Relaxed structures from a DFT study of a 3-layer stack of GaSe in AbbA BccB CaaC stacking; sites lettered from the bottom, anions in capitals

They can include metastable forms, forms that only their symmetry keeps from distorting, and reference structures, such as a clean host or a free molecule. Many lattices were held, and may come from another functional.

A free-standing sheet (6 Ga and 6 Se atoms), relaxed in r2SCAN+rVV10:
12
Lattice="3.2484 -1.8754 0 3.2484 1.8754 0 0 0 35" pbc="T T F"
Se 0 0 7.054
Ga 2.166 0 8.217
Ga 2.166 0 10.649
Se 0 0 11.812
Se 2.166 0 15.121
Ga 4.331 0 16.284
Ga 4.331 0 18.716
Se 2.166 0 19.879
Se 4.331 0 23.188
Ga 0 0 24.35
Ga 0 0 26.783
Se 4.331 0 27.946

A free-standing sheet (6 Ga and 6 Se atoms), relaxed in rev-vdW-DF2:
12
Lattice="3.2759 -1.8914 0 3.2759 1.8914 0 0 0 35" pbc="T T F"
Se 0 0 7.054
Ga 2.184 0 8.236
Ga 2.184 0 10.688
Se 0 0 11.873
Se 2.184 0 15.09
Ga 4.368 0 16.274
Ga 4.368 0 18.726
Se 2.184 0 19.911
Se 4.368 0 23.128
Ga 0 0 24.312
Ga 0 0 26.763
Se 4.368 0 27.946

A free-standing sheet (6 Ga and 6 Se atoms), relaxed in optB86b-vdW:
12
Lattice="3.2677 -1.8866 0 3.2677 1.8866 0 0 0 35" pbc="T T F"
Se 0 0 7.053
Ga 2.178 0 8.238
Ga 2.178 0 10.685
Se 0 0 11.873
Se 2.178 0 15.09
Ga 4.357 0 16.276
Ga 4.357 0 18.723
Se 2.178 0 19.911
Se 4.357 0 23.128
Ga 0 0 24.314
Ga 0 0 26.761
Se 4.357 0 27.947

A free-standing sheet (6 Ga and 6 Se atoms), relaxed in LDA:
12
Lattice="3.2099 -1.8532 0 3.2099 1.8532 0 0 0 35" pbc="T T F"
Se 0 0 7.29
Ga 2.14 0 8.457
Ga 2.14 0 10.861
Se 0 0 12.031
Se 2.14 0 15.128
Ga 4.28 0 16.297
Ga 4.28 0 18.702
Se 2.14 0 19.873
Se 4.28 0 22.969
Ga 0 0 24.139
Ga 0 0 26.543
Se 4.28 0 27.71
